Relaxed structures from a DFT study of atomic F adsorbed on GaN(10-10), with one OH on each top Ga and one H on each top N

They can include metastable forms and reference structures, such as a clean host or a free molecule. Learned potentials proposed many of the starting structures, and made any amorphous part.

A slab (FGa48H24N48O12, net moment 1 μB), relaxed in r2SCAN+rVV10 with the first 66 atoms held:
133
Lattice="10.8451 0 0 -4.9375 9.0948 0 0 0 31" pbc="T T F"
H 3.904 1.335 5
H 6.695 2.85 5.001
H -1.358 4.366 5.001
H 1.434 5.881 5.001
H 4.227 7.397 5
H -3.826 8.913 5
O 1.875 0.175 5.474
O 4.667 1.692 5.474
O 7.458 3.207 5.474
O -0.595 4.723 5.474
O 2.197 6.238 5.474
O 4.99 7.754 5.474
H 8.355 1.286 6.27
H 0.302 2.801 6.27
H 3.094 4.317 6.27
H 5.886 5.833 6.27
H -2.167 7.349 6.27
H 0.626 8.865 6.27
Ga 1.416 0.73 7.147
Ga 4.208 2.245 7.147
Ga 7 3.761 7.147
Ga -1.053 5.277 7.147
Ga 1.739 6.793 7.147
Ga 4.531 8.308 7.147
N 8.535 0.926 7.213
N 0.482 2.442 7.213
N 3.275 3.957 7.213
N 6.067 5.473 7.213
N -1.986 6.989 7.213
N 0.806 8.505 7.213
Ga 6.812 0.773 8.089
N 3.098 0.956 8.089
Ga -1.241 2.288 8.089
N 5.89 2.471 8.09
Ga 1.551 3.804 8.089
N -2.163 3.987 8.09
Ga 4.343 5.32 8.089
N 0.629 5.503 8.089
Ga -3.71 6.836 8.089
N 3.421 7.019 8.089
Ga -0.918 8.352 8.089
N -4.632 8.535 8.089
Ga 0.002 0.001 9.917
N 7.124 0.199 9.915
Ga 2.794 1.516 9.917
N -0.929 1.715 9.915
Ga 5.586 3.032 9.918
N 1.863 3.231 9.915
Ga -2.467 4.548 9.918
N 4.656 4.747 9.915
Ga 0.325 6.064 9.917
N -3.397 6.262 9.915
Ga 3.117 7.58 9.917
N -0.605 7.778 9.915
Ga 5.424 0.001 10.837
N 1.702 0.199 10.839
Ga 8.216 1.518 10.838
N 4.494 1.715 10.839
Ga 0.163 3.033 10.837
N 7.285 3.231 10.84
Ga 2.955 4.549 10.837
N -0.767 4.746 10.839
Ga 5.747 6.064 10.838
N 2.025 6.262 10.839
Ga -2.306 7.58 10.837
N 4.817 7.778 10.839
Ga 1.401 0.754 12.674
N 8.528 0.955 12.663
Ga 4.179 2.273 12.67
N 0.475 2.472 12.662
Ga 6.985 3.797 12.667
N 3.254 3.984 12.662
Ga -1.071 5.314 12.672
N 6.055 5.504 12.659
Ga 1.725 6.819 12.677
N -1.99 7.031 12.683
Ga 4.513 8.33 12.673
N 0.782 8.528 12.681
Ga 6.802 0.775 13.543
N 3.102 0.948 13.601
Ga -1.223 2.278 13.58
N 5.887 2.473 13.576
Ga 1.557 3.795 13.587
N -2.159 3.985 13.584
Ga 4.355 5.298 13.576
N 0.624 5.512 13.604
Ga -3.702 6.824 13.584
N 3.428 7.01 13.592
N 6.21 8.535 13.589
Ga -0.901 8.336 13.652
N 7.377 0.254 15.3
Ga 10.836 0.005 15.418
Ga 2.779 1.516 15.421
N -0.887 1.727 15.398
Ga 5.598 3.028 15.406
N 1.874 3.216 15.404
Ga -2.468 4.572 15.406
N 4.665 4.72 15.386
Ga 0.322 6.09 15.437
N 7.435 6.248 15.391
Ga 3.129 7.564 15.441
N -0.612 7.781 15.518
N 1.703 0.152 16.288
N 4.502 1.73 16.32
N 7.314 3.208 16.286
Ga 2.992 4.495 16.336
N -0.743 4.712 16.287
Ga 5.762 5.999 16.348
N 2.062 6.195 16.267
N 4.853 7.727 16.304
Ga 8.303 1.548 16.385
Ga 0.203 3.016 16.354
Ga -2.352 7.514 16.439
Ga 0.094 9.046 16.825
H 1.535 0.508 17.235
H 4.237 2.186 17.207
H 7.093 3.566 17.222
H -0.979 5.041 17.23
H 1.922 6.565 17.21
H 4.667 8.061 17.254
O 1.597 8.502 17.665
O 0.41 2.34 18.032
O 3.212 3.821 18.012
O 5.892 5.265 18.007
O -2.378 6.526 17.988
O 8.649 0.983 18.074
F -1.172 8.863 18.14
H 7.066 0.031 18.191
H 9.421 1.438 18.447
H 6.672 5.65 18.436
H 1.146 2.755 18.502
H 3.947 4.262 18.463
H -1.972 7.059 18.68

A slab (FGa48H24N48O12, net moment 1 μB), relaxed in r2SCAN+rVV10 with the first 66 atoms held:
133
Lattice="10.8451 0 0 -4.9375 9.0948 0 0 0 31" pbc="T T F"
H 3.904 1.335 5
H 6.695 2.85 5.001
H -1.358 4.366 5.001
H 1.434 5.881 5.001
H 4.227 7.397 5
H -3.826 8.913 5
O 1.875 0.175 5.474
O 4.667 1.692 5.474
O 7.458 3.207 5.474
O -0.595 4.723 5.474
O 2.197 6.238 5.474
O 4.99 7.754 5.474
H 8.355 1.286 6.27
H 0.302 2.801 6.27
H 3.094 4.317 6.27
H 5.886 5.833 6.27
H -2.167 7.349 6.27
H 0.626 8.865 6.27
Ga 1.416 0.73 7.147
Ga 4.208 2.245 7.147
Ga 7 3.761 7.147
Ga -1.053 5.277 7.147
Ga 1.739 6.793 7.147
Ga 4.531 8.308 7.147
N 8.535 0.926 7.213
N 0.482 2.442 7.213
N 3.275 3.957 7.213
N 6.067 5.473 7.213
N -1.986 6.989 7.213
N 0.806 8.505 7.213
Ga 6.812 0.773 8.089
N 3.098 0.956 8.089
Ga -1.241 2.288 8.089
N 5.89 2.471 8.09
Ga 1.551 3.804 8.089
N -2.163 3.987 8.09
Ga 4.343 5.32 8.089
N 0.629 5.503 8.089
Ga -3.71 6.836 8.089
N 3.421 7.019 8.089
Ga -0.918 8.352 8.089
N -4.632 8.535 8.089
Ga 0.002 0.001 9.917
N 7.124 0.199 9.915
Ga 2.794 1.516 9.917
N -0.929 1.715 9.915
Ga 5.586 3.032 9.918
N 1.863 3.231 9.915
Ga -2.467 4.548 9.918
N 4.656 4.747 9.915
Ga 0.325 6.064 9.917
N -3.397 6.262 9.915
Ga 3.117 7.58 9.917
N -0.605 7.778 9.915
Ga 5.424 0.001 10.837
N 1.702 0.199 10.839
Ga 8.216 1.518 10.838
N 4.494 1.715 10.839
Ga 0.163 3.033 10.837
N 7.285 3.231 10.84
Ga 2.955 4.549 10.837
N -0.767 4.746 10.839
Ga 5.747 6.064 10.838
N 2.025 6.262 10.839
Ga -2.306 7.58 10.837
N 4.817 7.778 10.839
Ga 1.4 0.754 12.673
N 8.526 0.957 12.665
Ga 4.181 2.27 12.67
N 0.472 2.471 12.663
Ga 6.984 3.8 12.671
N 3.257 3.983 12.661
Ga -1.072 5.313 12.672
N 6.059 5.509 12.666
Ga 1.724 6.819 12.674
N -1.992 7.03 12.68
Ga 4.512 8.331 12.67
N 0.784 8.528 12.677
Ga 6.801 0.772 13.546
N 3.103 0.946 13.598
Ga -1.229 2.285 13.579
N 5.887 2.472 13.582
Ga 1.56 3.791 13.584
N -2.164 3.993 13.595
Ga 4.358 5.297 13.578
N 0.628 5.505 13.597
Ga -3.694 6.83 13.602
N 3.427 7.01 13.59
Ga -0.901 8.33 13.648
N 6.207 8.535 13.582
N 7.354 0.249 15.314
Ga 10.827 0.001 15.406
Ga 2.778 1.507 15.417
N -0.9 1.724 15.395
Ga 5.592 3.022 15.412
N 1.878 3.211 15.402
Ga -2.47 4.598 15.421
N 4.666 4.719 15.39
Ga 0.327 6.087 15.425
N -3.394 6.286 15.423
Ga 3.125 7.56 15.432
N -0.598 7.773 15.493
N 1.677 0.161 16.28
N 4.502 1.71 16.334
Ga 0.204 3.007 16.346
N 7.31 3.22 16.291
Ga 2.99 4.495 16.338
N -0.732 4.706 16.282
Ga 5.769 6.006 16.348
N 2.062 6.196 16.269
N 4.844 7.728 16.298
Ga 8.291 1.557 16.378
Ga -2.304 7.556 16.536
Ga 0.107 9.023 16.831
H 1.501 0.542 17.215
H 4.233 2.176 17.215
H 7.09 3.564 17.231
H -0.954 5.013 17.233
H 1.921 6.577 17.21
H 4.655 8.064 17.247
O 1.542 8.474 17.783
F -2.409 6.312 17.918
O 0.394 2.342 18.032
O 3.203 3.81 18.012
O 5.815 5.274 18.018
O -1.323 8.637 18.012
O 8.619 0.971 18.066
H 7.104 0.012 18.183
H 9.389 1.415 18.453
H 1.135 2.753 18.497
H 3.938 4.257 18.457
H 6.582 5.611 18.499
H -1.079 8.068 18.748

A slab (FGa48H24N48O12, net moment 1 μB), relaxed in r2SCAN+rVV10 with the first 66 atoms held:
133
Lattice="10.8451 0 0 -4.9375 9.0948 0 0 0 31" pbc="T T F"
H 3.904 1.335 5
H 6.695 2.85 5.001
H -1.358 4.366 5.001
H 1.434 5.881 5.001
H 4.227 7.397 5
H -3.826 8.913 5
O 1.875 0.175 5.474
O 4.667 1.692 5.474
O 7.458 3.207 5.474
O -0.595 4.723 5.474
O 2.197 6.238 5.474
O 4.99 7.754 5.474
H 8.355 1.286 6.27
H 0.302 2.801 6.27
H 3.094 4.317 6.27
H 5.886 5.833 6.27
H -2.167 7.349 6.27
H 0.626 8.865 6.27
Ga 1.416 0.73 7.147
Ga 4.208 2.245 7.147
Ga 7 3.761 7.147
Ga -1.053 5.277 7.147
Ga 1.739 6.793 7.147
Ga 4.531 8.308 7.147
N 8.535 0.926 7.213
N 0.482 2.442 7.213
N 3.275 3.957 7.213
N 6.067 5.473 7.213
N -1.986 6.989 7.213
N 0.806 8.505 7.213
Ga 6.812 0.773 8.089
N 3.098 0.956 8.089
Ga -1.241 2.288 8.089
N 5.89 2.471 8.09
Ga 1.551 3.804 8.089
N -2.163 3.987 8.09
Ga 4.343 5.32 8.089
N 0.629 5.503 8.089
Ga -3.71 6.836 8.089
N 3.421 7.019 8.089
Ga -0.918 8.352 8.089
N -4.632 8.535 8.089
Ga 0.002 0.001 9.917
N 7.124 0.199 9.915
Ga 2.794 1.516 9.917
N -0.929 1.715 9.915
Ga 5.586 3.032 9.918
N 1.863 3.231 9.915
Ga -2.467 4.548 9.918
N 4.656 4.747 9.915
Ga 0.325 6.064 9.917
N -3.397 6.262 9.915
Ga 3.117 7.58 9.917
N -0.605 7.778 9.915
Ga 5.424 0.001 10.837
N 1.702 0.199 10.839
Ga 8.216 1.518 10.838
N 4.494 1.715 10.839
Ga 0.163 3.033 10.837
N 7.285 3.231 10.84
Ga 2.955 4.549 10.837
N -0.767 4.746 10.839
Ga 5.747 6.064 10.838
N 2.025 6.262 10.839
Ga -2.306 7.58 10.837
N 4.817 7.778 10.839
Ga 1.396 0.759 12.672
N 8.526 0.961 12.666
Ga 4.191 2.277 12.672
N 0.472 2.473 12.669
Ga 6.979 3.792 12.672
N 3.259 3.987 12.672
Ga -1.068 5.3 12.675
N 6.048 5.503 12.667
Ga 1.726 6.816 12.675
N -1.999 7.014 12.661
Ga 4.514 8.341 12.672
N 0.798 8.531 12.66
Ga 6.821 0.765 13.589
N 3.103 0.945 13.583
Ga -1.224 2.279 13.615
N 5.889 2.475 13.594
Ga 1.566 3.779 13.625
N 8.68 3.984 13.585
Ga 4.346 5.304 13.621
N 0.637 5.492 13.594
Ga 7.138 6.826 13.591
N 3.427 7.02 13.586
Ga -0.903 8.331 13.585
N -4.633 8.539 13.594
Ga -0.008 0.035 15.43
N 7.14 0.19 15.393
Ga 2.796 1.518 15.412
N -0.915 1.734 15.427
Ga 5.556 3.062 15.431
N 1.872 3.198 15.439
Ga 8.358 4.555 15.414
N 4.646 4.757 15.433
Ga 0.333 6.051 15.429
N -3.39 6.26 15.394
Ga 3.129 7.588 15.418
N -0.584 7.757 15.396
N 1.735 0.148 16.28
N 4.525 1.649 16.264
N 7.292 3.196 16.294
N -0.781 4.71 16.285
N 2.066 6.246 16.293
Ga -2.276 7.539 16.345
N 4.85 7.744 16.3
Ga 8.233 1.49 16.369
Ga 5.766 6.017 16.417
Ga 0.52 9.053 16.351
Ga 0.225 3.052 16.558
Ga 2.877 4.484 16.575
H 1.512 0.484 17.224
H 4.352 2.048 17.199
H 7.102 3.566 17.236
H -0.962 5.105 17.216
H 1.816 6.615 17.219
H 4.631 8.101 17.237
O 3.949 3.813 17.898
F 1.326 4.197 17.862
O 8.329 0.728 18.014
O 0.079 1.895 17.995
O 6.346 5.504 18.046
O -1.964 6.905 18.019
O 0.728 8.36 18.017
H 7.129 6.007 18.323
H 9.122 1.083 18.446
H -1.21 7.347 18.436
H 1.458 8.799 18.476
H 0.488 2.335 18.748
H 3.534 3.902 18.76

A slab (FGa48H24N48O12, net moment 1 μB), relaxed in r2SCAN+rVV10 with the first 66 atoms held:
133
Lattice="10.8451 0 0 -4.9375 9.0948 0 0 0 31" pbc="T T F"
H 3.904 1.335 5
H 6.695 2.85 5.001
H -1.358 4.366 5.001
H 1.434 5.881 5.001
H 4.227 7.397 5
H -3.826 8.913 5
O 1.875 0.175 5.474
O 4.667 1.692 5.474
O 7.458 3.207 5.474
O -0.595 4.723 5.474
O 2.197 6.238 5.474
O 4.99 7.754 5.474
H 8.355 1.286 6.27
H 0.302 2.801 6.27
H 3.094 4.317 6.27
H 5.886 5.833 6.27
H -2.167 7.349 6.27
H 0.626 8.865 6.27
Ga 1.416 0.73 7.147
Ga 4.208 2.245 7.147
Ga 7 3.761 7.147
Ga -1.053 5.277 7.147
Ga 1.739 6.793 7.147
Ga 4.531 8.308 7.147
N 8.535 0.926 7.213
N 0.482 2.442 7.213
N 3.275 3.957 7.213
N 6.067 5.473 7.213
N -1.986 6.989 7.213
N 0.806 8.505 7.213
Ga 6.812 0.773 8.089
N 3.098 0.956 8.089
Ga -1.241 2.288 8.089
N 5.89 2.471 8.09
Ga 1.551 3.804 8.089
N -2.163 3.987 8.09
Ga 4.343 5.32 8.089
N 0.629 5.503 8.089
Ga -3.71 6.836 8.089
N 3.421 7.019 8.089
Ga -0.918 8.352 8.089
N -4.632 8.535 8.089
Ga 0.002 0.001 9.917
N 7.124 0.199 9.915
Ga 2.794 1.516 9.917
N -0.929 1.715 9.915
Ga 5.586 3.032 9.918
N 1.863 3.231 9.915
Ga -2.467 4.548 9.918
N 4.656 4.747 9.915
Ga 0.325 6.064 9.917
N -3.397 6.262 9.915
Ga 3.117 7.58 9.917
N -0.605 7.778 9.915
Ga 5.424 0.001 10.837
N 1.702 0.199 10.839
Ga 8.216 1.518 10.838
N 4.494 1.715 10.839
Ga 0.163 3.033 10.837
N 7.285 3.231 10.84
Ga 2.955 4.549 10.837
N -0.767 4.746 10.839
Ga 5.747 6.064 10.838
N 2.025 6.262 10.839
Ga -2.306 7.58 10.837
N 4.817 7.778 10.839
Ga 1.395 0.756 12.675
N 8.523 0.959 12.673
Ga 4.196 2.282 12.664
N 0.463 2.468 12.674
Ga 6.985 3.792 12.672
N 3.263 3.99 12.663
Ga -1.074 5.305 12.672
N 6.055 5.505 12.67
Ga 1.72 6.824 12.669
N -2.005 7.018 12.669
Ga 4.508 8.337 12.672
N 0.79 8.534 12.663
Ga 6.817 0.759 13.583
N 3.106 0.96 13.579
Ga 9.613 2.267 13.609
N 5.891 2.474 13.589
Ga 1.561 3.793 13.572
N -2.159 3.981 13.598
Ga 4.353 5.309 13.585
N 0.63 5.502 13.587
Ga -3.703 6.825 13.597
N 3.418 7.018 13.594
Ga -0.909 8.336 13.586
N 6.204 8.537 13.597
Ga 10.822 0.006 15.447
N 7.121 0.2 15.399
Ga 2.812 1.558 15.406
Ga 5.585 3.047 15.415
N 1.875 3.24 15.397
Ga -2.474 4.556 15.422
N 4.658 4.74 15.409
Ga 0.322 6.079 15.411
N 7.451 6.25 15.422
Ga 3.102 7.6 15.421
N -0.597 7.77 15.405
N -0.928 1.712 15.469
N 1.767 0.117 16.1
N 4.522 1.685 16.291
Ga 0.197 3.027 16.334
N 7.302 3.203 16.294
Ga 2.976 4.531 16.343
N -0.746 4.717 16.287
N 2.041 6.232 16.294
N 4.824 7.731 16.287
Ga 8.207 1.48 16.386
Ga 5.763 6.027 16.356
Ga -2.273 7.525 16.371
Ga 0.504 9.057 16.354
H 4.322 2.022 17.237
H 7.098 3.543 17.239
H -0.941 5.067 17.232
H 1.83 6.583 17.234
H 4.689 8.052 17.248
O 3.147 3.803 18.01
O 5.919 5.319 18.025
O -2.019 6.83 18.022
O 0.714 8.367 18.02
O 8.173 0.831 18.076
O 0.611 2.563 18.072
H 0.376 1.272 18.34
H 1.481 2.918 18.34
F 0.064 0.287 18.412
H 9.039 0.773 18.504
H 3.838 4.237 18.529
H -1.334 7.314 18.504
H 1.455 8.814 18.458
H 6.564 5.795 18.563
